Relaxed point defects in WO3 (P21/c)

Each is one defect in a periodic cell, named by the atoms that it adds and removes. Nearby atoms may have rearranged, and its site needn't be the most stable one. Unless it was free, the lattice is the bulk crystal's, which may come from another functional.

O in place of one W atom (O49W15, charge -1, atomic moments summing to 0.8 μB), loosely relaxed in r2SCAN:
64
Lattice="7.3412 -7.5537 -0.0122 -7.3412 -7.5537 0.0122 7.235 0 -7.7516" pbc="T T T"
O 8.628 -11.642 -7.662
O 5.662 -7.741 -7.687
O 12.965 -7.645 -7.695
O 8.784 -4.074 -7.658
O 5.749 -3.23 -7.707
O 3.56 -3.996 -6.16
W 5.435 -11.061 -6.088
O 3.585 -7.307 -6.053
W 5.406 -3.484 -6.066
O 5.704 -13.125 -5.959
O 3.635 -11.573 -6.02
O 1.983 -9.526 -6.014
O 9.301 -9.522 -6.005
W 1.776 -7.748 -6.047
W 9.129 -7.741 -6.045
O 10.941 -7.299 -5.984
O 5.679 -5.569 -6.027
O 5.14 -9.352 -5.653
O 7.268 -7.781 -5.575
W 5.464 -7.287 -5.605
O 1.541 -5.758 -5.586
O 8.884 -5.755 -5.593
W 1.73 -11.524 -5.538
O 7.244 -11.086 -5.466
O -0.074 -7.805 -5.528
W -1.876 -7.305 -5.515
W 1.768 -3.978 -5.546
O 7.258 -3.55 -5.484
O 5.146 -1.77 -5.539
O 2.02 -7.827 -3.914
O 9.345 -7.835 -3.896
O 5.253 -7.165 -3.855
O 5.093 -3.95 -3.91
O 5.139 -11.564 -3.84
O 2.032 -11.295 -3.821
O -2.08 -7.127 -3.778
O 2.112 -3.762 -3.839
O 5.83 -9.641 -3.043
O 5.419 -10.825 -2.808
O -1.615 -9.324 -2.344
O -0.093 -11.584 -2.209
W 1.837 -7.737 -2.164
O 7.257 -7.445 -2.194
O 0.111 -4.306 -2.223
W 5.37 -3.493 -2.24
O 0.037 -7.269 -2.122
W 1.829 -0.285 -2.132
O 2.047 -13.315 -1.994
O 2.286 -5.832 -1.981
O 1.557 -9.522 -1.804
O 3.784 -7.994 -1.828
O 1.521 -2.026 -1.839
W 1.675 -11.587 -1.65
O -3.701 -7.876 -1.706
W 1.721 -4.078 -1.68
W -1.856 -7.296 -1.633
W 5.48 -7.269 -1.65
O 5.214 -5.552 -1.569
O 3.667 -3.442 -1.64
O 3.428 -10.832 -1.537
O -2.22 -5.642 -1.465
O -1.525 -10.93 -0.054
O -5.769 -7.528 -0.023
O 1.693 -7.519 -0.028

O in place of one W atom (O49W15, charge -3, atomic moments summing to 0.9 μB), loosely relaxed in r2SCAN:
64
Lattice="7.3412 -7.5537 -0.0122 -7.3412 -7.5537 0.0122 7.235 0 -7.7516" pbc="T T T"
O 5.645 -11.047 -7.73
O 8.659 -3.875 -7.691
O 5.727 -3.37 -7.677
O 5.695 -7.885 -7.601
O 13.022 -7.637 -7.603
O 3.574 -11.626 -6.126
O 3.605 -4.099 -6.07
W 5.431 -11.124 -6.002
W 1.795 -7.733 -6.024
W 9.128 -7.749 -6.035
O 3.622 -7.287 -6.045
O 10.942 -7.257 -6.028
O 5.768 -5.623 -6.001
W 5.448 -3.532 -6.009
O 2.032 -9.504 -5.927
O 9.409 -9.522 -5.936
O 5.712 -13.131 -5.792
O 8.803 -5.751 -5.76
O 1.485 -5.723 -5.754
W 9.08 -3.98 -5.674
O 7.275 -11.065 -5.567
O 5.123 -9.42 -5.551
W 5.484 -7.336 -5.583
W 1.802 -3.96 -5.607
O 5.105 -1.801 -5.57
O 7.299 -7.879 -5.528
O -0.047 -7.827 -5.51
W -1.879 -7.358 -5.515
O 7.262 -3.498 -5.456
O 2.027 -11.39 -3.912
O 9.398 -7.688 -3.943
O 2.083 -7.617 -3.933
O 5.128 -4 -3.913
O 2.036 -3.807 -3.869
O 4.887 -11.615 -3.842
O -2.086 -7.334 -3.768
O 5.271 -7.21 -3.84
O 4.32 -10.605 -3.187
O -0.059 -4.171 -2.286
O 0.052 -11.653 -2.172
W 1.854 -7.69 -2.173
W 9.171 -7.72 -2.182
W 5.282 -3.73 -2.171
O -1.528 -9.519 -2.14
O 5.982 -9.131 -2.127
O 0.024 -7.325 -2.132
O 7.442 -7.064 -2.106
O 2.253 -13.262 -1.971
O 3.805 -10.995 -1.992
O 1.634 -9.484 -2.02
O 1.434 -1.921 -1.976
O 2.103 -5.707 -1.907
W 1.776 -11.523 -1.81
W 1.547 -3.961 -1.751
O -3.688 -7.978 -1.684
O 3.688 -7.772 -1.688
O 5.316 -5.534 -1.651
O 3.571 -3.431 -1.715
W -1.833 -7.504 -1.581
W 5.577 -7.537 -1.634
O -2.146 -5.833 -1.432
O 1.732 -11.396 -0.032
O -5.696 -7.582 -0.011
O 1.633 -7.617 -0.023

O in place of one W atom (O49W15, charge -5, atomic moments summing to 0.8 μB), loosely relaxed in r2SCAN:
64
Lattice="7.3412 -7.5537 -0.0122 -7.3412 -7.5537 0.0122 7.235 0 -7.7516" pbc="T T T"
O 5.678 -11.1 -7.659
O 13.029 -7.804 -7.671
O 5.786 -7.691 -7.696
O 1.467 -7.491 -7.73
O 8.765 -7.49 -7.745
O 5.811 -3.391 -7.664
O 8.674 -11.558 -7.615
O 8.711 -3.949 -7.635
O 5.758 -13.251 -6.053
O 3.582 -11.6 -6.062
O 10.918 -7.278 -6.088
O 3.574 -7.195 -6.106
O 3.561 -4.057 -6.136
O 2.064 -9.488 -5.972
O 9.314 -9.501 -5.997
W 1.771 -7.717 -6.012
W 9.089 -7.719 -6.026
O 5.734 -5.598 -6
W 5.448 -3.632 -6.023
W 5.436 -11.203 -5.919
O 5.155 -9.275 -5.796
W -1.899 -7.437 -5.612
W 5.422 -7.413 -5.615
O 1.474 -5.737 -5.554
O 8.851 -5.714 -5.608
W 1.78 -3.962 -5.569
O 5.099 -1.853 -5.583
W 1.746 -11.49 -5.543
O -0.05 -7.877 -5.493
O 7.291 -7.775 -5.462
O 7.234 -11.066 -5.393
O 7.282 -3.464 -5.424
O 5.084 -12.06 -3.976
O 4.868 -10.777 -3.893
O 2.108 -7.748 -3.914
O 9.428 -7.733 -3.925
O -2.128 -7.294 -3.862
O 5.151 -7.222 -3.887
O 5.139 -3.975 -3.902
O 2.132 -3.7 -3.864
O 2.077 -11.272 -3.818
O 5.925 -9.123 -2.307
O -0.009 -7.233 -2.253
O 0.1 -4.1 -2.283
O -0.026 -11.583 -2.175
O -1.616 -9.458 -2.156
W 1.799 -7.683 -2.16
W 9.153 -7.674 -2.165
W 5.456 -3.727 -2.17
O 7.412 -7.115 -2.149
O 2.236 -13.254 -1.961
O 1.457 -9.431 -1.851
O 2.153 -5.732 -1.943
O 1.512 -1.887 -1.852
W 5.494 -7.569 -1.68
W -1.862 -7.408 -1.657
O 5.278 -5.622 -1.694
W 1.705 -3.942 -1.673
W 1.894 -11.474 -1.616
O -3.688 -7.914 -1.632
O 3.626 -7.85 -1.632
O -2.212 -5.736 -1.573
O 3.654 -3.506 -1.634
O 3.503 -10.881 -1.462

W in place of one O atom (O47W17, charge +6), loosely relaxed in r2SCAN:
64
Lattice="7.3412 -7.5537 -0.0122 -7.3412 -7.5537 0.0122 7.235 0 -7.7516" pbc="T T T"
O 13 -7.679 -7.731
O 9.314 -4.144 -7.74
O 4.868 -3.346 -7.694
O 9.759 -9.395 -6.684
O 7.446 -10.918 -6.176
W 5.618 -11.071 -6.116
W 1.686 -7.721 -6.126
W 9.008 -7.516 -6.13
O 3.568 -7.38 -6.055
O 7.31 -3.61 -6.076
O 5.791 -13.077 -5.981
O 1.966 -9.557 -6.047
O 10.966 -7.231 -6.047
O 5.617 -5.614 -5.894
W 5.526 -3.518 -5.873
O 3.696 -11.585 -5.726
O 5.247 -9.397 -5.655
O 1.571 -5.697 -5.688
W 5.402 -14.784 -5.568
W 1.944 -11.417 -5.597
O 7.273 -7.838 -5.592
O 8.921 -5.711 -5.561
O -0.05 -7.747 -5.543
W 5.348 -7.336 -5.531
W 1.841 -3.964 -5.536
O 3.649 -3.944 -5.459
O 5.307 -1.8 -5.539
O 9.32 -8.068 -3.989
O 5.679 -11.414 -3.904
O 2.052 -7.869 -3.907
O 5.753 -3.882 -3.886
O 1.916 -11.208 -3.769
O 5.092 -7.324 -3.783
O -2.137 -7.137 -3.814
O 1.52 -3.659 -3.839
W 9.039 -7.883 -2.277
O 7.18 -7.661 -2.277
O 1.92 -13.427 -2.202
W 5.593 -11.379 -2.174
O -1.697 -9.341 -2.198
W 1.703 -7.571 -2.243
O -0.079 -7.414 -2.235
O 2.035 -5.733 -2.233
O 3.665 -3.603 -2.165
W -1.823 -11.111 -2.145
O 4.937 -9.602 -1.964
W 1.77 -11.687 -1.902
O 0.018 -11.477 -1.653
O 1.863 -9.525 -1.682
O -3.777 -7.823 -1.72
W -2.018 -7.42 -1.707
W 5.421 -7.356 -1.675
O 5.316 -5.61 -1.691
O -2.335 -5.529 -1.723
W 1.916 -3.949 -1.71
O 1.61 -2.06 -1.736
O -0.065 -3.974 -1.636
O 3.523 -7.838 -1.304
W 3.433 -9.804 -0.604
O 2.375 -11.507 -0.146
O -1.953 -11 -0.095
O -5.819 -7.518 -0.082
O 1.43 -7.229 -0.051
O -1.667 -7.574 -0.018

W in place of one O atom (O47W17, charge +8), loosely relaxed in r2SCAN:
64
Lattice="7.3412 -7.5537 -0.0122 -7.3412 -7.5537 0.0122 7.235 0 -7.7516" pbc="T T T"
O 5.054 -3.76 -7.733
O 9.407 -4.139 -7.634
O 9.625 -9.155 -6.695
O 4.859 -1.662 -6.533
O 7.535 -10.973 -6.208
W 5.676 -11.308 -6.089
O 2.048 -9.54 -6.085
W 1.555 -7.76 -6.125
W 8.871 -7.382 -6.086
O 3.52 -7.345 -6.053
O 10.878 -7.023 -6.005
W 5.556 -3.902 -5.958
O 7.289 -3.525 -6.037
O 5.228 -9.471 -5.84
O 5.834 -13.125 -5.681
O 5.63 -5.639 -5.717
W 5.258 -14.933 -5.645
O 3.732 -11.604 -5.567
W 1.989 -11.369 -5.638
O -0.156 -7.977 -5.645
O 7.202 -7.797 -5.578
O 1.495 -5.812 -5.571
O 3.501 -3.804 -5.632
W 5.198 -7.661 -5.53
O 8.807 -5.592 -5.48
W 1.751 -4.092 -5.36
O 9.293 -8.018 -3.991
O 5.631 -3.461 -3.978
O 5.912 -11.171 -3.86
O 1.991 -7.88 -3.855
O -2.178 -7.637 -3.91
O 1.83 -11.041 -3.765
O 4.972 -7.634 -3.794
O 1.505 -3.787 -3.667
W 9.044 -7.909 -2.265
O 7.17 -7.632 -2.316
O 1.878 -13.328 -2.225
W -1.839 -11.06 -2.195
W 1.694 -7.682 -2.162
O -0.06 -7.347 -2.229
O 2.245 -5.78 -2.08
O 5.247 -5.555 -2.136
O -2.286 -5.524 -2.07
W -1.584 -3.823 -2.126
O 3.681 -3.461 -2.097
W 1.682 -11.591 -2.033
O -1.612 -9.336 -1.858
O 1.617 -2.058 -1.763
O 5.028 -9.673 -1.734
O -3.769 -7.75 -1.715
W -2.007 -7.39 -1.709
W 5.46 -7.26 -1.728
O -0.032 -11.529 -1.604
O 1.907 -9.459 -1.592
W 1.998 -4.055 -1.638
O 0.059 -4.078 -1.514
O 3.639 -7.899 -1.096
O 2.863 -11.363 -0.58
W 3.677 -9.649 -0.155
O -5.866 -7.496 -0.082
O -1.94 -11.38 -0.027
O -1.705 -7.347 -0.008
O 1.365 -7.076 -0.014
O 5.873 -7.136 -0.045
